Relaxed point defects in ZnAl10O16 (Cm)

Each is one defect in a periodic cell, named by the atoms that it adds and removes. Nearby atoms may have rearranged, and its site needn't be the most stable one. Unless it was free, the lattice is the bulk crystal's, which may come from another functional.

One O vacancy (Al40O63Zn4), relaxed in r2SCAN:
107
Lattice="-6.3953 0 -9.1687 -9.6489 5.6568 0.0347 19.2978 0 -0.0694" pbc="T T T"
O -4.665 0 -8.515
O 0.032 0 -8.462
O 4.993 0 -8.533
O 9.679 0 -8.526
O -2.465 1.255 -8.485
O 7.178 1.252 -8.532
O -7.293 1.58 -8.501
O 2.352 1.564 -8.498
O -9.486 2.833 -8.47
O -4.789 2.834 -8.47
O 0.163 2.824 -8.505
O 4.86 2.823 -8.505
O -7.297 4.093 -8.464
O 2.356 4.077 -8.536
O -12.114 4.402 -8.45
O -2.471 4.405 -8.497
Al -1.599 0 -7.454
Al 8.055 0 -7.507
Al -4.006 1.387 -7.482
Al 0.837 1.432 -7.467
Al 5.66 1.4 -7.501
Al 10.507 1.422 -7.533
Al -6.424 2.813 -7.466
Al 3.225 2.844 -7.5
Al 0.858 4.235 -7.498
Al -3.989 4.257 -7.466
Al 5.643 4.269 -7.517
Al -8.812 4.225 -7.432
O -3.189 0 -6.369
O 6.456 0 -6.416
O 11.21 0 -6.396
O 8.926 1.314 -6.423
O -5.549 1.515 -6.364
O 4.099 1.513 -6.402
O 1.626 2.822 -6.384
O 6.384 2.827 -6.38
O -5.55 4.143 -6.368
O 4.099 4.142 -6.399
O -0.723 4.343 -6.388
O 1.559 0 -6.327
O -0.723 1.314 -6.349
O -8.023 2.835 -6.35
O -3.265 2.83 -6.345
O -10.372 4.343 -6.315
Al 3.307 0 -5.696
Al 12.944 0 -5.746
Al -1.537 2.841 -5.689
Al 8.112 2.815 -5.723
Al 9.777 0 -5.093
Al 4.946 2.829 -5.076
Al 0.134 0 -5.027
Al -4.702 2.827 -5.041
Al 6.398 0 -4.591
Al 16.049 0 -4.613
Al 1.571 2.82 -4.556
Al 11.22 2.837 -4.591
O 10.316 1.426 -4.153
O 8.116 0 -4.096
O -4.144 1.411 -4.097
O 5.499 1.408 -4.136
O 3.292 2.825 -4.078
O -4.15 4.249 -4.102
O 0.667 4.231 -4.118
O 5.505 4.246 -4.132
O -1.513 0 -3.983
O 3.326 0 -3.956
O 12.978 0 -4.002
O 0.673 1.402 -4.043
O -6.357 2.831 -4.043
O 8.143 2.823 -3.982
O -8.976 4.255 -4.008
O -1.506 2.834 -3.947
Al 4.03 1.414 -2.887
Al 8.841 1.403 -2.904
Al 13.669 1.415 -2.927
Al -0.832 1.453 -2.868
Al -5.619 4.243 -2.853
Al 4.02 4.242 -2.892
Al 8.817 4.204 -2.903
Al -0.808 4.253 -2.869
O 9.565 0 -2.037
O -4.908 2.827 -1.986
O 4.741 2.83 -2.021
O 14.405 0 -1.784
O 9.575 2.812 -1.77
O 4.757 0 -1.74
O 2.557 1.403 -1.654
O 7.382 1.426 -1.657
O 12.204 1.406 -1.689
O -0.074 2.845 -1.735
O 7.386 4.237 -1.678
O 2.555 4.251 -1.655
O -2.262 1.42 -1.643
O -2.267 4.231 -1.622
O -7.092 4.254 -1.619
Al 6.488 0 -1.177
Al 16.131 0 -1.22
Al 1.662 2.828 -1.17
Al 11.311 2.829 -1.205
Zn -0.012 0 -0.679
Al 12.766 0 -0.678
Al 3.119 0 -0.63
Al -1.694 2.827 -0.601
Al 7.955 2.83 -0.636
Zn 9.592 0 -0.188
Zn 4.768 2.828 -0.172
Zn -4.881 2.829 -0.137
